Relaxed structures from a DFT study of the gas-phase oxidative addition RuCl2(CO)2 + HCl → RuHCl3(CO)2

They can include metastable forms and fragments. Learned potentials proposed many of the starting structures.

A free molecule (2 C, 3 Cl, 1 H, 2 O and 1 Ru atoms, singlet), relaxed in ωB97X-D3(BJ):
9
pbc="F F F"
Ru 0.465 0.031 0.191
C -0.864 1.301 0.864
O -1.624 2.04 1.25
C -0.508 -1.139 -0.933
O -1.057 -1.818 -1.648
Cl -0.548 -1.453 1.661
Cl 1.993 1.687 0.091
Cl 2.144 -1.445 -0.404
H -0.002 0.796 -1.072

The reactants' complex (2 C, 3 Cl, 1 H, 2 O and 1 Ru atoms, singlet), relaxed in ωB97X-D3(BJ):
9
pbc="F F F"
Ru -0.327 0.178 0.221
C -1.61 -0.644 -0.854
O -2.389 -1.149 -1.506
C 0.856 -1.111 -0.242
O 1.61 -1.92 -0.52
Cl 0.271 1.756 -1.4
Cl -1.16 -0.797 2.138
Cl 1.265 1.486 1.616
H 1.483 2.203 0.547
